Relaxed structures from a DFT study of tBuCOOH adsorbed on bare RuO2(110)

They can include metastable forms and reference structures, such as a clean host or a free molecule. Learned potentials proposed many of the starting structures, and made any amorphous part.

A slab (C5H10O74Ru36, net moment 9.1 μB), relaxed in r2SCAN+rVV10 with the first 36 atoms held:
125
Lattice="11.253 0 0 -4.1649 10.4539 0 0 0 30" pbc="T T F"
O 0 0 5
O 8.683 1.742 5
O 6.114 3.484 5
O 3.544 5.227 5
O 0.975 6.969 5
O -1.594 8.711 5
O 2.367 0.725 6.229
Ru 4.341 0.871 6.229
Ru 9.967 0.871 6.229
O 6.316 1.017 6.229
O -0.202 2.467 6.229
Ru 1.772 2.613 6.229
Ru 7.398 2.613 6.229
O 3.747 2.759 6.229
O 8.481 4.21 6.229
Ru -0.797 4.356 6.229
Ru 4.829 4.356 6.229
O 1.177 4.501 6.229
O 5.911 5.952 6.229
Ru 2.26 6.098 6.229
Ru 7.886 6.098 6.229
O -1.392 6.244 6.229
O 3.342 7.694 6.229
Ru -0.31 7.84 6.229
Ru 5.316 7.84 6.229
O 7.29 7.986 6.229
O 0.773 9.436 6.229
Ru -2.879 9.582 6.229
Ru 2.747 9.582 6.229
O 4.721 9.728 6.229
O 0 0 7.457
O 8.683 1.742 7.457
O 6.114 3.484 7.457
O 3.544 5.227 7.457
O 0.975 6.969 7.457
O -1.594 8.711 7.457
O 4.338 0.869 8.106
O 1.771 2.608 8.106
O -0.803 4.354 8.101
O 7.886 6.1 8.102
O 5.319 7.842 8.102
O 2.751 9.582 8.101
Ru 5.622 0.003 9.327
Ru 3.055 1.739 9.341
Ru 0.49 3.478 9.328
Ru -2.083 5.226 9.327
Ru 6.602 6.971 9.33
Ru 4.033 8.713 9.326
O 1.976 0.143 9.389
O 6.706 1.598 9.375
Ru 8.68 1.744 9.412
O -0.598 1.887 9.384
O 4.136 3.338 9.374
Ru 6.111 3.487 9.41
O 8.087 3.632 9.377
O 1.569 5.077 9.367
Ru 3.543 5.228 9.408
O 5.517 5.376 9.374
O -0.996 6.817 9.376
Ru 0.978 6.965 9.412
O 2.951 7.117 9.369
O 7.685 8.563 9.384
Ru -1.592 8.706 9.411
O 0.383 8.854 9.378
O 5.11 10.309 9.382
Ru 7.087 10.452 9.425
O 4.365 0.854 10.581
O 1.75 2.632 10.582
O -0.796 4.35 10.568
O 7.886 6.098 10.574
O 5.316 7.841 10.573
O 2.744 9.585 10.567
O 6.117 3.509 11.33
O 3.542 5.25 11.332
O 0.991 6.951 11.34
O -1.576 8.664 11.341
O 7.06 10.432 11.343
O 8.66 1.758 11.351
O 2.355 0.693 12.411
O 3.742 2.76 12.448
Ru -0.787 4.336 12.419
Ru 7.891 6.094 12.427
Ru 5.31 7.843 12.425
Ru 2.73 9.592 12.419
Ru 4.313 0.878 12.478
Ru 1.792 2.583 12.478
Ru 9.929 0.89 12.6
O 6.283 1.01 12.63
O -0.194 2.453 12.609
O 8.494 4.229 12.627
Ru 4.821 4.361 12.639
O 1.173 4.462 12.641
O 5.925 5.979 12.636
O -1.393 6.203 12.628
O 3.352 7.721 12.63
O 7.283 7.973 12.621
O 0.779 9.449 12.63
Ru -2.851 9.549 12.573
O 4.702 9.723 12.607
Ru 7.368 2.625 12.676
Ru 2.26 6.086 12.674
Ru -0.283 7.817 12.677
O -1.557 8.684 13.745
O 8.64 1.772 13.759
O 6.078 3.503 13.789
O 3.545 5.212 13.787
O 0.995 6.948 13.81
O 7.089 10.443 13.888
O 4.002 1.092 14.5
O 2.066 2.294 14.507
H 0.39 0.573 14.553
C 3.058 1.715 15.069
H 4.376 3.586 16.467
H 2.646 3.951 16.497
C 3.104 1.819 16.587
H 5.175 1.193 16.784
H 0.949 2.087 16.767
H 1.485 0.397 16.911
C 3.417 3.293 16.899
H -0.152 10.323 16.9
C 4.19 0.914 17.16
C 1.732 1.435 17.153
H 3.469 3.425 17.982
H 4.195 1.005 18.248
H 1.751 1.527 18.24

A slab (C5H10O74Ru36, net moment 9.5 μB), relaxed in r2SCAN+rVV10 with the first 36 atoms held:
125
Lattice="11.253 0 0 -4.1649 10.4539 0 0 0 30" pbc="T T F"
O 0 0 5
O 8.683 1.742 5
O 6.114 3.484 5
O 3.544 5.227 5
O 0.975 6.969 5
O -1.594 8.711 5
O 2.367 0.725 6.229
Ru 4.341 0.871 6.229
Ru 9.967 0.871 6.229
O 6.316 1.017 6.229
O -0.202 2.467 6.229
Ru 1.772 2.613 6.229
Ru 7.398 2.613 6.229
O 3.747 2.759 6.229
O 8.481 4.21 6.229
Ru -0.797 4.356 6.229
Ru 4.829 4.356 6.229
O 1.177 4.501 6.229
O 5.911 5.952 6.229
Ru 2.26 6.098 6.229
Ru 7.886 6.098 6.229
O -1.392 6.244 6.229
O 3.342 7.694 6.229
Ru -0.31 7.84 6.229
Ru 5.316 7.84 6.229
O 7.29 7.986 6.229
O 0.773 9.436 6.229
Ru -2.879 9.582 6.229
Ru 2.747 9.582 6.229
O 4.721 9.728 6.229
O 0 0 7.457
O 8.683 1.742 7.457
O 6.114 3.484 7.457
O 3.544 5.227 7.457
O 0.975 6.969 7.457
O -1.594 8.711 7.457
O 4.347 0.878 8.1
O 1.774 2.621 8.101
O -0.803 4.363 8.11
O 7.888 6.097 8.11
O 5.323 7.838 8.104
O 2.752 9.588 8.099
Ru 5.632 0.005 9.325
Ru 3.06 1.748 9.321
Ru 0.483 3.492 9.329
Ru 6.614 6.961 9.342
Ru 4.036 8.714 9.321
Ru 0.007 0.001 9.411
O 1.98 0.151 9.364
O 6.715 1.598 9.388
Ru 8.691 1.743 9.416
O -0.589 1.889 9.373
O 4.138 3.344 9.385
Ru 6.115 3.487 9.422
O 8.09 3.632 9.387
O 1.568 5.088 9.382
Ru 3.544 5.234 9.412
Ru 9.161 5.233 9.352
O 5.521 5.375 9.382
O -1.002 6.827 9.383
Ru 0.974 6.976 9.409
O 2.949 7.122 9.37
O 7.688 8.565 9.378
Ru -1.592 8.717 9.409
O 0.382 8.865 9.368
O 5.12 10.308 9.38
O 4.344 0.873 10.563
O 1.771 2.615 10.557
O -0.8 4.344 10.581
O 7.877 6.101 10.62
O 5.319 7.841 10.561
O 2.751 9.584 10.565
O 0.025 0.002 11.336
O 8.724 1.738 11.346
O 6.112 3.487 11.338
O 3.539 5.265 11.342
O 0.98 7 11.329
O -1.586 8.742 11.331
Ru 4.356 0.884 12.414
Ru 1.786 2.624 12.408
Ru -0.787 4.37 12.447
Ru 5.328 7.843 12.408
Ru 2.763 9.593 12.417
Ru 7.896 6.103 12.542
O -1.386 6.248 12.511
O 2.397 0.759 12.631
O 6.327 1.016 12.579
O -0.165 2.491 12.622
Ru 7.428 2.608 12.592
O 3.746 2.763 12.578
O 8.492 4.215 12.576
Ru 4.81 4.383 12.598
O 1.18 4.494 12.572
O 5.911 5.967 12.596
O 3.361 7.727 12.628
Ru -0.31 7.856 12.64
O 7.278 7.983 12.604
O 0.801 9.475 12.632
O 4.731 9.711 12.616
Ru 10.005 0.868 12.675
Ru 2.246 6.121 12.663
Ru -2.871 9.589 12.668
O 8.732 1.729 13.75
O 3.506 5.25 13.745
O 0.032 0.003 13.804
O 6.078 3.447 13.838
O 0.953 6.987 13.781
O -1.584 8.725 13.778
H -0.517 5.178 14.393
O 8.043 6.117 14.541
H 6.451 3.91 14.668
H -1.199 3.518 14.858
C -0.767 4.465 15.202
C 8.18 5.221 15.468
H -1.2 7.212 15.605
H 0.192 4.248 15.679
O 7.306 4.405 15.773
C -1.721 5.179 16.185
C -1.21 6.584 16.495
H -0.195 6.529 16.894
H 9.129 3.316 17.233
H -1.845 7.064 17.243
C 9.431 4.339 17.455
H -0.853 4.321 17.958
H 8.697 4.765 18.14

A slab (C5H10O74Ru36, net moment 10.3 μB), relaxed in r2SCAN+rVV10 with the first 36 atoms held:
125
Lattice="11.253 0 0 -4.1649 10.4539 0 0 0 30" pbc="T T F"
O 0 0 5
O 8.683 1.742 5
O 6.114 3.484 5
O 3.544 5.227 5
O 0.975 6.969 5
O -1.594 8.711 5
O 2.367 0.725 6.229
Ru 4.341 0.871 6.229
Ru 9.967 0.871 6.229
O 6.316 1.017 6.229
O -0.202 2.467 6.229
Ru 1.772 2.613 6.229
Ru 7.398 2.613 6.229
O 3.747 2.759 6.229
O 8.481 4.21 6.229
Ru -0.797 4.356 6.229
Ru 4.829 4.356 6.229
O 1.177 4.501 6.229
O 5.911 5.952 6.229
Ru 2.26 6.098 6.229
Ru 7.886 6.098 6.229
O -1.392 6.244 6.229
O 3.342 7.694 6.229
Ru -0.31 7.84 6.229
Ru 5.316 7.84 6.229
O 7.29 7.986 6.229
O 0.773 9.436 6.229
Ru -2.879 9.582 6.229
Ru 2.747 9.582 6.229
O 4.721 9.728 6.229
O 0 0 7.457
O 8.683 1.742 7.457
O 6.114 3.484 7.457
O 3.544 5.227 7.457
O 0.975 6.969 7.457
O -1.594 8.711 7.457
O 4.343 0.87 8.102
O 1.772 2.614 8.1
O -0.796 4.355 8.1
O 7.886 6.098 8.102
O 5.314 7.842 8.108
O 2.749 9.581 8.108
Ru 3.057 1.742 9.323
Ru 0.488 3.484 9.326
Ru -2.081 5.226 9.322
Ru 6.598 6.971 9.329
Ru 4.032 8.711 9.342
Ru 1.465 10.451 9.331
Ru 0.002 0 9.414
O 1.976 0.145 9.375
O 6.709 1.596 9.379
Ru 8.683 1.743 9.414
O -0.595 1.888 9.38
O 4.14 3.337 9.376
Ru 6.114 3.484 9.414
O 8.088 3.631 9.375
O 1.57 5.08 9.381
Ru 3.545 5.225 9.415
O 5.519 5.372 9.377
O -1 6.823 9.377
Ru 0.974 6.969 9.414
O 2.949 7.114 9.384
O 7.684 8.565 9.378
Ru -1.594 8.711 9.414
O 0.379 8.857 9.377
O 5.115 10.308 9.386
O 4.341 0.87 10.562
O 1.772 2.613 10.567
O -0.797 4.354 10.567
O 7.887 6.096 10.56
O 5.325 7.83 10.579
O 2.736 9.587 10.581
O 0.016 0.004 11.338
O 8.683 1.757 11.338
O 6.116 3.485 11.342
O 3.549 5.215 11.338
O 0.964 6.967 11.338
O -1.592 8.713 11.341
Ru 4.339 0.873 12.413
Ru 1.773 2.614 12.418
Ru -0.795 4.355 12.418
Ru 7.891 6.095 12.411
Ru 5.318 7.842 12.447
Ru 2.75 9.582 12.45
O 3.351 7.705 12.533
O 4.716 9.72 12.518
O 2.379 0.744 12.624
Ru 9.968 0.869 12.633
O 6.295 1.006 12.602
O -0.189 2.485 12.622
O 3.735 2.742 12.621
O 8.496 4.226 12.623
O 1.167 4.484 12.617
O 5.936 5.963 12.605
Ru 2.262 6.101 12.637
O -1.402 6.225 12.619
O 7.292 7.961 12.596
O 0.776 9.461 12.608
Ru 7.393 2.613 12.662
Ru 4.836 4.356 12.662
Ru -0.311 7.846 12.662
Ru -2.876 9.576 12.661
O 8.675 1.723 13.768
O 6.114 3.483 13.784
O 3.553 5.24 13.769
O 0.986 6.98 13.765
O -1.596 8.71 13.783
O 7.075 10.435 13.768
H 5.636 8.671 14.48
H 3.432 10.203 14.527
H 4.609 7.124 14.608
H 2.387 8.665 14.618
C 5.102 7.955 15.131
C 2.98 9.419 15.156
H 5.877 7.508 15.754
H 2.274 9.932 15.81
C 4.093 8.751 15.976
H 9.485 0.073 16.061
C 4.853 9.833 16.764
C 3.425 7.831 16.993
O 2.269 7.883 17.323
H 5.633 9.388 17.382
H 4.172 10.395 17.404
O 4.3 6.958 17.542
H 3.797 6.445 18.191

A slab (C5H10O74Ru36, net moment 9.1 μB), relaxed in r2SCAN+rVV10 with the first 36 atoms held:
125
Lattice="11.253 0 0 -4.1649 10.4539 0 0 0 30" pbc="T T F"
O 0 0 5
O 8.683 1.742 5
O 6.114 3.484 5
O 3.544 5.227 5
O 0.975 6.969 5
O -1.594 8.711 5
O 2.367 0.725 6.229
Ru 4.341 0.871 6.229
Ru 9.967 0.871 6.229
O 6.316 1.017 6.229
O -0.202 2.467 6.229
Ru 1.772 2.613 6.229
Ru 7.398 2.613 6.229
O 3.747 2.759 6.229
O 8.481 4.21 6.229
Ru -0.797 4.356 6.229
Ru 4.829 4.356 6.229
O 1.177 4.501 6.229
O 5.911 5.952 6.229
Ru 2.26 6.098 6.229
Ru 7.886 6.098 6.229
O -1.392 6.244 6.229
O 3.342 7.694 6.229
Ru -0.31 7.84 6.229
Ru 5.316 7.84 6.229
O 7.29 7.986 6.229
O 0.773 9.436 6.229
Ru -2.879 9.582 6.229
Ru 2.747 9.582 6.229
O 4.721 9.728 6.229
O 0 0 7.457
O 8.683 1.742 7.457
O 6.114 3.484 7.457
O 3.544 5.227 7.457
O 0.975 6.969 7.457
O -1.594 8.711 7.457
O 4.341 0.867 8.102
O 1.774 2.609 8.101
O -0.797 4.359 8.106
O 7.89 6.101 8.106
O 5.315 7.845 8.101
O 2.745 9.581 8.102
Ru 3.056 1.739 9.326
Ru 0.483 3.488 9.328
Ru -2.081 5.229 9.341
Ru 6.608 6.969 9.328
Ru 4.032 8.712 9.327
Ru 1.461 10.452 9.33
Ru 11.25 0.002 9.412
O 1.972 0.148 9.382
O 6.705 1.596 9.374
Ru 8.68 1.743 9.41
O -0.599 1.89 9.375
O 4.138 3.336 9.369
Ru 6.112 3.485 9.408
O 8.087 3.634 9.375
O 1.574 5.079 9.378
Ru 3.549 5.224 9.412
O 5.522 5.374 9.367
O -0.998 6.823 9.389
Ru 0.98 6.968 9.411
O 2.956 7.113 9.376
O 7.683 8.568 9.384
Ru -1.594 8.713 9.425
O 0.382 8.856 9.385
O 5.112 10.308 9.377
O 4.341 0.87 10.573
O 1.769 2.614 10.567
O -0.773 4.34 10.582
O 7.861 6.111 10.582
O 5.322 7.84 10.568
O 2.746 9.582 10.574
O 8.662 1.729 11.33
O 6.091 3.477 11.331
O 3.566 5.217 11.339
O 1.025 6.968 11.341
O -1.586 8.745 11.343
O 11.229 0.015 11.351
Ru 4.336 0.874 12.425
Ru 1.756 2.625 12.419
O 8.478 4.213 12.447
O -1.369 6.267 12.412
Ru 5.337 7.837 12.42
Ru 2.752 9.578 12.427
Ru -0.815 4.379 12.479
Ru 7.921 6.09 12.478
O 2.365 0.744 12.607
O 6.295 0.993 12.636
O -0.208 2.5 12.63
Ru 7.39 2.618 12.639
O 3.724 2.739 12.63
O 1.167 4.49 12.631
O 5.946 5.969 12.64
O 3.378 7.709 12.628
Ru -0.269 7.825 12.573
O 7.307 7.983 12.609
O 0.781 9.448 12.62
Ru -2.913 9.611 12.6
O 4.707 9.708 12.627
Ru 9.945 0.894 12.676
Ru 4.839 4.358 12.673
Ru 2.29 6.081 12.677
O 1.013 6.943 13.745
O 11.208 0.029 13.759
O 8.652 1.768 13.789
O 6.127 3.488 13.787
O 3.571 5.215 13.81
O -1.586 8.713 13.888
O -1.132 4.585 14.501
O 8.288 5.94 14.507
H -1.985 8.135 14.552
C -2.064 5.226 15.069
H 7.957 3.272 16.427
H 6.953 4.727 16.466
C 9.096 5.125 16.585
H -0.785 3.453 16.776
H 8.015 7.008 16.779
C 7.853 4.264 16.871
H -0.011 5.033 16.919
H -1.475 7.163 16.947
C -0.91 4.464 17.163
C -2.339 6.531 17.169
H 7.739 4.15 17.951
H -1.003 4.411 18.249
H -2.43 6.462 18.255

A slab (C5H10O74Ru36, net moment 5.6 μB), relaxed in rev-vdW-DF2 with the first 36 atoms held:
125
Lattice="11.316 0 0 -4.1882 10.5124 0 0 0 30.168" pbc="T T F"
O 0 0 5.028
O 8.732 1.752 5.028
O 6.148 3.503 5.028
O 3.564 5.256 5.028
O 0.981 7.008 5.028
O -1.603 8.76 5.028
O 2.38 0.729 6.264
Ru 4.365 0.876 6.264
Ru 10.023 0.876 6.264
O 6.351 1.023 6.264
O -0.203 2.481 6.264
Ru 1.782 2.628 6.264
Ru 7.439 2.628 6.264
O 3.768 2.775 6.264
O 8.528 4.234 6.264
Ru -0.802 4.38 6.264
Ru 4.856 4.38 6.264
O 1.184 4.526 6.264
O 5.944 5.985 6.264
Ru 2.273 6.132 6.264
Ru 7.93 6.132 6.264
O -1.4 6.279 6.264
O 3.361 7.737 6.264
Ru -0.312 7.884 6.264
Ru 5.346 7.884 6.264
O 7.331 8.031 6.264
O 0.777 9.489 6.264
Ru -2.895 9.636 6.264
Ru 2.762 9.636 6.264
O 4.747 9.783 6.264
O 0 0 7.499
O 8.732 1.752 7.499
O 6.148 3.503 7.499
O 3.564 5.256 7.499
O 0.981 7.008 7.499
O -1.603 8.76 7.499
O 4.368 0.877 8.159
O 1.783 2.63 8.157
O -0.8 4.381 8.157
O 7.931 6.134 8.158
O 5.345 7.887 8.163
O 2.765 9.636 8.164
Ru 5.661 -0.001 9.377
O 1.982 0.14 9.424
O 6.752 1.614 9.431
Ru 3.074 1.753 9.371
O -0.603 1.892 9.428
O 4.169 3.365 9.429
Ru 0.491 3.505 9.374
O 8.129 3.645 9.425
O 1.585 5.119 9.432
Ru -2.092 5.256 9.371
O 5.546 5.396 9.425
O -1 6.87 9.429
Ru 6.637 7.01 9.376
O 2.961 7.148 9.431
O 7.732 8.622 9.43
Ru 4.054 8.761 9.385
O 0.377 8.9 9.426
O 5.149 10.374 9.436
Ru 0.003 0.001 9.454
Ru 8.732 1.754 9.454
Ru 6.149 3.505 9.457
Ru 3.566 5.256 9.454
Ru 0.98 7.009 9.455
Ru -1.603 8.761 9.456
O 4.365 0.876 10.597
O 1.782 2.629 10.601
O -0.801 4.38 10.601
O 7.931 6.131 10.597
O 5.353 7.875 10.612
O 2.751 9.639 10.614
O 0.018 0.006 11.385
O 8.732 1.771 11.386
O 6.153 3.512 11.39
O 3.573 5.254 11.386
O 0.974 7.016 11.386
O -1.598 8.767 11.389
Ru 4.369 0.883 12.474
Ru 1.786 2.635 12.477
Ru -0.797 4.387 12.477
Ru 7.936 6.137 12.473
Ru 5.349 7.896 12.503
Ru 2.771 9.642 12.505
O 4.745 9.781 12.545
O 2.4 0.759 12.635
O 6.333 1.012 12.614
O -0.185 2.509 12.631
O 3.756 2.758 12.625
O 8.549 4.262 12.635
O 1.174 4.513 12.62
O 5.971 6.012 12.631
O -1.413 6.262 12.625
O 3.375 7.757 12.573
O 7.329 8.009 12.613
O 0.79 9.525 12.631
Ru 10.028 0.881 12.675
Ru 7.443 2.631 12.698
Ru 4.861 4.391 12.699
Ru 2.28 6.14 12.679
Ru -0.306 7.894 12.699
Ru -2.895 9.64 12.698
O 8.726 1.733 13.797
O 6.149 3.505 13.791
O 3.568 5.269 13.801
O 0.991 7.016 13.79
O -1.605 8.761 13.792
O 7.112 10.499 13.796
H 5.589 8.636 14.5
H 3.384 10.182 14.523
H 4.548 7.105 14.776
H 2.345 8.639 14.761
C 5.07 7.964 15.23
C 2.95 9.434 15.23
H 5.881 7.56 15.852
H 2.264 10.008 15.867
H 9.529 0.115 15.957
C 4.106 8.84 16.058
C 4.898 9.982 16.73
C 3.478 8 17.177
H 8.425 0.084 17.358
H 5.708 9.581 17.356
O 2.329 8.081 17.551
O 4.381 7.166 17.761
H 3.9 6.704 18.479

A slab (C5H10O74Ru36, net moment 7.8 μB), relaxed in vdW-DF2 with the first 36 atoms held:
125
Lattice="11.6063 0 0 -4.2956 10.7821 0 0 0 30.942" pbc="T T F"
O 0 0 5.157
O 8.956 1.797 5.157
O 6.306 3.593 5.157
O 3.655 5.391 5.157
O 1.006 7.188 5.157
O -1.644 8.985 5.157
O 2.441 0.748 6.425
Ru 4.477 0.898 6.425
Ru 10.28 0.898 6.425
O 6.514 1.049 6.425
O -0.208 2.545 6.425
Ru 1.828 2.695 6.425
Ru 7.63 2.695 6.425
O 3.865 2.846 6.425
O 8.747 4.342 6.425
Ru -0.822 4.493 6.425
Ru 4.981 4.493 6.425
O 1.214 4.642 6.425
O 6.097 6.139 6.425
Ru 2.331 6.29 6.425
Ru 8.134 6.29 6.425
O -1.436 6.44 6.425
O 3.447 7.936 6.425
Ru -0.32 8.086 6.425
Ru 5.483 8.086 6.425
O 7.519 8.237 6.425
O 0.797 9.732 6.425
Ru -2.969 9.883 6.425
Ru 2.833 9.883 6.425
O 4.869 10.034 6.425
O 0 0 7.691
O 8.956 1.797 7.691
O 6.306 3.593 7.691
O 3.655 5.391 7.691
O 1.006 7.188 7.691
O -1.644 8.985 7.691
O 4.479 0.899 8.369
O 1.828 2.697 8.368
O -0.821 4.493 8.368
O 8.134 6.291 8.369
O 5.482 8.088 8.372
O 2.835 9.883 8.372
Ru 5.805 -0.001 9.621
Ru 3.152 1.798 9.618
Ru 0.503 3.595 9.62
Ru -2.147 5.391 9.618
Ru 6.807 7.189 9.621
Ru 4.158 8.986 9.627
Ru 0.002 0 9.699
O 2.035 0.147 9.669
O 6.923 1.652 9.673
Ru 8.956 1.799 9.7
O -0.617 1.943 9.673
O 4.273 3.448 9.672
Ru 6.306 3.595 9.7
O 8.339 3.741 9.67
O 1.623 5.246 9.675
Ru 3.656 5.391 9.7
O 5.69 5.537 9.67
O -1.028 7.043 9.672
Ru 1.005 7.189 9.7
O 3.039 7.334 9.675
O 7.928 8.839 9.673
Ru -1.645 8.986 9.7
O 0.388 9.132 9.671
O 5.278 10.637 9.677
O 4.477 0.899 10.883
O 1.828 2.696 10.886
O -0.822 4.492 10.886
O 8.134 6.288 10.884
O 5.488 8.08 10.891
O 2.825 9.886 10.893
O 0.011 0.004 11.677
O 8.956 1.809 11.677
O 6.308 3.599 11.68
O 3.66 5.389 11.678
O 1.001 7.192 11.678
O -1.642 8.989 11.679
Ru 4.478 0.901 12.802
Ru 1.829 2.699 12.805
Ru -0.821 4.495 12.805
Ru 8.136 6.291 12.802
Ru 5.484 8.092 12.818
Ru 2.837 9.887 12.82
O 3.461 7.958 12.935
O 4.862 10.023 12.91
O 2.46 0.775 12.978
Ru 10.283 0.9 13.013
O 6.493 1.033 12.961
O -0.191 2.571 12.971
Ru 7.629 2.698 13.038
O 3.85 2.823 12.972
O 8.765 4.37 12.978
Ru 4.985 4.495 13.039
O 1.2 4.623 12.965
O 6.12 6.163 12.976
Ru 2.333 6.294 13.018
O -1.453 6.419 12.971
Ru -0.32 8.093 13.038
O 7.511 8.211 12.963
O 0.809 9.764 12.973
Ru -2.968 9.883 13.039
O 8.95 1.788 14.148
O 1.007 7.192 14.147
O 7.304 10.772 14.149
O 6.306 3.594 14.165
O 3.659 5.394 14.151
O -1.647 8.986 14.164
H 5.503 8.659 15.039
H 3.35 10.173 15.033
H 4.53 7.246 15.609
H 2.37 8.746 15.58
C 5.096 8.125 15.919
C 2.982 9.59 15.899
H 9.715 0.109 16.253
H 5.962 7.801 16.497
H 2.353 10.269 16.474
C 4.217 9.13 16.719
C 5.068 10.364 17.142
H 8.766 0.276 17.737
H 5.935 10.057 17.728
C 3.699 8.445 18.001
O 2.557 8.472 18.41
O 4.712 7.804 18.688
H 4.309 7.427 19.493

A slab (C5H10O74Ru36, net moment 3.9 μB), relaxed in rev-vdW-DF2 with the first 36 atoms held:
125
Lattice="11.316 0 0 -4.1882 10.5124 0 0 0 30.168" pbc="T T F"
O 0 0 5.028
O 8.732 1.752 5.028
O 6.148 3.503 5.028
O 3.564 5.256 5.028
O 0.981 7.008 5.028
O -1.603 8.76 5.028
O 2.38 0.729 6.264
Ru 4.365 0.876 6.264
Ru 10.023 0.876 6.264
O 6.351 1.023 6.264
O -0.203 2.481 6.264
Ru 1.782 2.628 6.264
Ru 7.439 2.628 6.264
O 3.768 2.775 6.264
O 8.528 4.234 6.264
Ru -0.802 4.38 6.264
Ru 4.856 4.38 6.264
O 1.184 4.526 6.264
O 5.944 5.985 6.264
Ru 2.273 6.132 6.264
Ru 7.93 6.132 6.264
O -1.4 6.279 6.264
O 3.361 7.737 6.264
Ru -0.312 7.884 6.264
Ru 5.346 7.884 6.264
O 7.331 8.031 6.264
O 0.777 9.489 6.264
Ru -2.895 9.636 6.264
Ru 2.762 9.636 6.264
O 4.747 9.783 6.264
O 0 0 7.499
O 8.732 1.752 7.499
O 6.148 3.503 7.499
O 3.564 5.256 7.499
O 0.981 7.008 7.499
O -1.603 8.76 7.499
O 4.364 0.874 8.16
O 1.786 2.627 8.161
O -0.802 4.381 8.163
O 7.932 6.133 8.163
O 5.342 7.886 8.161
O 2.763 9.635 8.16
O 1.98 0.14 9.428
O 6.749 1.613 9.429
Ru 8.731 1.749 9.444
Ru 3.073 1.75 9.376
O -0.603 1.891 9.424
O 4.167 3.362 9.425
Ru 0.485 3.508 9.378
O 8.126 3.643 9.428
O 1.584 5.117 9.43
Ru -2.094 5.255 9.384
O 5.546 5.394 9.424
O -1.002 6.869 9.433
Ru 6.645 7.005 9.378
O 2.962 7.146 9.427
O 7.732 8.621 9.431
Ru 4.054 8.759 9.377
O 0.376 8.901 9.431
O 5.149 10.37 9.427
Ru 1.47 10.511 9.38
Ru 0.001 0 9.457
Ru 6.145 3.503 9.457
Ru 3.566 5.254 9.45
Ru 0.981 7.009 9.453
Ru -1.604 8.762 9.452
O 4.367 0.876 10.609
O 1.774 2.626 10.606
O -0.784 4.369 10.611
O 7.908 6.138 10.614
O 5.356 7.882 10.606
O 2.757 9.631 10.609
O 11.304 0.015 11.4
O 8.724 1.732 11.37
O 6.123 3.5 11.387
O 3.576 5.248 11.383
O 1.019 7.009 11.391
O -1.605 8.784 11.388
Ru 4.36 0.881 12.484
Ru 1.766 2.632 12.489
O 8.525 4.219 12.495
Ru -0.834 4.406 12.529
Ru 7.968 6.108 12.53
O -1.389 6.299 12.472
Ru 5.366 7.876 12.488
Ru 2.761 9.628 12.486
O 2.387 0.749 12.633
O 6.337 0.992 12.633
O -0.203 2.525 12.641
O 3.734 2.756 12.643
O 1.154 4.501 12.641
O 3.395 7.752 12.641
Ru -0.294 7.877 12.642
O 7.339 7.998 12.631
O 0.777 9.511 12.636
O 4.732 9.75 12.638
Ru 9.996 0.901 12.7
Ru 7.453 2.611 12.67
Ru 4.855 4.39 12.705
O 5.981 6.01 12.653
Ru 2.288 6.111 12.697
Ru -2.914 9.641 12.665
O 11.301 0.01 13.735
O 6.157 3.495 13.743
O 0.986 7.005 13.736
O 8.719 1.749 13.848
O 3.566 5.254 13.833
O -1.601 8.749 14.009
O -1.139 4.597 14.577
O 8.325 5.961 14.591
H -2.047 8.09 14.58
C 9.225 5.225 15.148
H 8.273 3.038 16.368
H 7.038 4.324 16.425
C 9.097 5.051 16.662
H -0.609 3.585 16.844
C 7.992 3.986 16.853
H 7.718 6.734 16.906
H -0.083 5.267 17.079
H -1.88 7.155 17.161
C -0.901 4.555 17.266
C 8.673 6.375 17.312
H 7.853 3.801 17.929
H -1.02 4.442 18.353
H 8.555 6.228 18.396
